Relaxed structures: R-3m Bi(01-12) on F-43m AlSb(110)

6 cells of Bi(01-12) on 5 of AlSb(110), with [4-3-11] along [1-11]; the film is strained by +4.3% and −1.0% in the plane and −0.5% along its normal. The learned potential PET-MAD placed the film on the substrate, for up to three pairs of terminations. DFT then relaxed up to 6 Å on each side of the interface, with the rest of the substrate held and the rest of the film rigid, and the same atoms of each slab alone.

The interface (Al55Bi48Sb55), relaxed in r2SCAN+rVV10:
158
Lattice="-8.7189 6.1652 0 -4.3594 -12.3304 0 0 0 48" pbc="T T F"
Sb -6.543 -10.596 6.777
Sb -10.903 -4.431 6.777
Sb -6.543 -4.431 6.777
Sb -2.184 -4.431 6.777
Sb -6.543 1.735 6.777
Al -4.366 -11.844 7.587
Al -8.726 -5.679 7.587
Al -4.366 -5.679 7.587
Al -8.726 0.486 7.587
Al -4.366 0.486 7.587
Al -6.537 -9.275 9.105
Al -10.896 -3.109 9.105
Al -6.537 -3.109 9.105
Al -2.177 -3.109 9.105
Al -6.537 3.056 9.105
Sb -8.717 -7.724 9.243
Sb -4.357 -7.724 9.243
Sb -8.717 -1.559 9.243
Sb -4.357 -1.559 9.243
Sb -8.717 4.606 9.243
Al -4.36 -12.31 11.403
Sb -6.538 -10.76 11.357
Al -8.72 -6.145 11.403
Al -4.36 -6.145 11.403
Sb -10.897 -4.595 11.357
Sb -6.538 -4.595 11.357
Sb -2.178 -4.595 11.357
Al -8.72 0.02 11.403
Al -4.36 0.02 11.403
Sb -6.538 1.571 11.357
Al -6.539 -9.248 13.56
Sb -8.719 -7.707 13.56
Sb -4.359 -7.707 13.56
Al -10.899 -3.083 13.56
Al -6.539 -3.083 13.56
Al -2.18 -3.083 13.56
Sb -8.719 -1.541 13.56
Sb -4.359 -1.541 13.56
Al -6.539 3.083 13.56
Sb -8.719 4.624 13.56
Al -8.719 -6.165 15.74
Al -4.359 -6.165 15.74
Sb -10.899 -4.624 15.74
Sb -6.539 -4.624 15.74
Sb -2.18 -4.624 15.74
Al -8.719 0 15.74
Al -4.359 0 15.74
Al 0 0 15.74
Sb -6.539 1.541 15.74
Sb -2.18 1.541 15.74
Al -6.539 -9.248 17.919
Sb -8.719 -7.707 17.919
Sb -4.359 -7.707 17.919
Al -10.899 -3.083 17.919
Al -6.539 -3.083 17.919
Al -2.18 -3.083 17.919
Sb -8.719 -1.541 17.919
Sb -4.359 -1.541 17.919
Al -6.539 3.083 17.919
Sb -8.719 4.624 17.919
Al -8.719 -6.165 20.099
Al -4.359 -6.165 20.099
Sb -10.899 -4.624 20.099
Sb -6.539 -4.624 20.099
Sb -2.18 -4.624 20.099
Al -8.719 0 20.099
Al -4.359 0 20.099
Al 0 0 20.099
Sb -6.539 1.541 20.099
Sb -2.18 1.541 20.099
Al -6.539 -9.248 22.279
Sb -8.719 -7.707 22.279
Sb -4.359 -7.707 22.279
Al -10.899 -3.083 22.279
Al -6.539 -3.083 22.279
Al -2.18 -3.083 22.279
Sb -8.719 -1.541 22.279
Sb -4.359 -1.541 22.279
Al -6.539 3.083 22.279
Sb -8.719 4.624 22.279
Al -8.714 -6.111 24.405
Al -0.014 0.011 24.439
Sb -2.2 1.504 24.405
Al -4.328 -6.171 24.463
Sb -10.917 -4.62 24.462
Sb -6.502 -4.62 24.463
Sb -2.185 -4.604 24.47
Al -8.746 -0.014 24.469
Al -4.385 -0.034 24.507
Sb -6.564 1.518 24.455
Al -6.504 -9.193 26.478
Sb -8.717 -7.74 26.472
Sb -8.74 -1.627 26.606
Al -6.587 3.159 26.56
Sb -8.779 4.651 26.622
Sb -4.316 -7.704 26.651
Al -10.915 -3.149 26.693
Al -6.542 -3.102 26.664
Al -2.213 -3.049 26.65
Sb -4.388 -1.505 26.774
Al -8.638 -6.4 28.74
Sb -2.131 -4.733 28.715
Al -0.24 0.077 28.748
Sb -6.65 1.666 28.734
Sb -6.54 -10.467 28.762
Al -4.404 -6.134 28.819
Sb -10.897 -4.913 28.767
Sb -6.609 -4.638 28.846
Al -8.64 -0.107 28.769
Al -4.365 0.341 28.766
Bi -8.405 -8.326 30.834
Bi -8.482 -1.263 31.373
Bi -1.302 -0.896 31.365
Bi -5.714 -2.608 31.544
Bi -4.111 -6.835 31.552
Bi -10.64 -4.176 31.641
Bi -1.849 -3.867 31.573
Bi -4.217 0.046 31.554
Bi -4.936 -9.724 31.714
Bi -7.545 1.665 31.73
Bi -11.068 -7.256 31.814
Bi -6.963 -5.828 31.892
Bi -1.074 -0.538 34.646
Bi -5.51 -2.578 34.741
Bi -4.871 -9.829 34.829
Bi -6.875 4.71 34.836
Bi -7.699 -8.702 34.864
Bi -2.651 -3.648 34.907
Bi -9.144 -1.459 34.91
Bi -4.749 0.543 34.897
Bi -7.538 1.677 34.939
Bi -3.287 -6.623 34.95
Bi -7.017 -5.61 34.972
Bi -9.828 -4.409 34.984
Bi -4.374 -9.676 38.198
Bi -8.04 -8.719 38.192
Bi -10.913 -7.621 38.198
Bi -3.681 -6.664 38.192
Bi -6.553 -5.566 38.198
Bi -10.22 -4.609 38.192
Bi -2.194 -3.511 38.198
Bi -5.86 -2.554 38.192
Bi -8.733 -1.455 38.198
Bi -1.501 -0.499 38.192
Bi -4.374 0.6 38.198
Bi -8.04 1.556 38.192
Bi -4.739 -9.733 41.237
Bi -7.573 -8.639 41.247
Bi -3.214 -6.584 41.247
Bi -6.918 -5.623 41.237
Bi -9.753 -4.529 41.247
Bi -2.559 -3.568 41.237
Bi -5.394 -2.474 41.247
Bi -9.098 -1.513 41.237
Bi -1.034 -0.418 41.247
Bi -4.739 0.542 41.237
Bi -7.573 1.637 41.247
Bi -6.918 4.652 41.237

The strained slab of R-3m Bi(01-12) alone (Bi48), relaxed in r2SCAN+rVV10:
48
Lattice="-8.7189 6.1652 0 -4.3594 -12.3304 0 0 0 23.04" pbc="T T F"
Bi -4.048 -9.802 6.738
Bi -10.588 -7.747 6.738
Bi -6.228 -5.692 6.738
Bi -1.869 -3.636 6.738
Bi -8.408 -1.582 6.738
Bi -4.048 0.474 6.738
Bi -7.761 -8.818 6.786
Bi -3.402 -6.762 6.786
Bi -9.941 -4.708 6.786
Bi -5.582 -2.653 6.786
Bi -1.222 -0.597 6.786
Bi -7.762 1.458 6.786
Bi -4.488 -9.842 9.805
Bi -7.346 -8.776 9.846
Bi -2.986 -6.721 9.846
Bi -6.668 -5.732 9.805
Bi -9.526 -4.666 9.846
Bi -2.308 -3.677 9.805
Bi -5.166 -2.611 9.846
Bi -8.848 -1.623 9.805
Bi -0.806 -0.555 9.846
Bi -4.488 0.433 9.805
Bi -7.346 1.499 9.846
Bi -6.668 4.543 9.805
Bi -4.369 -9.714 13.258
Bi -8.035 -8.758 13.252
Bi -10.908 -7.659 13.258
Bi -3.676 -6.703 13.252
Bi -6.549 -5.604 13.258
Bi -10.215 -4.648 13.252
Bi -2.189 -3.549 13.258
Bi -5.856 -2.593 13.252
Bi -8.729 -1.494 13.258
Bi -1.496 -0.538 13.252
Bi -4.369 0.561 13.258
Bi -8.035 1.517 13.252
Bi -4.734 -9.772 16.297
Bi -7.569 -8.677 16.307
Bi -3.209 -6.622 16.307
Bi -6.914 -5.662 16.297
Bi -9.748 -4.567 16.307
Bi -2.554 -3.607 16.297
Bi -5.389 -2.512 16.307
Bi -9.094 -1.552 16.297
Bi -1.03 -0.457 16.307
Bi -4.734 0.503 16.297
Bi -7.569 1.598 16.307
Bi -6.914 4.613 16.297
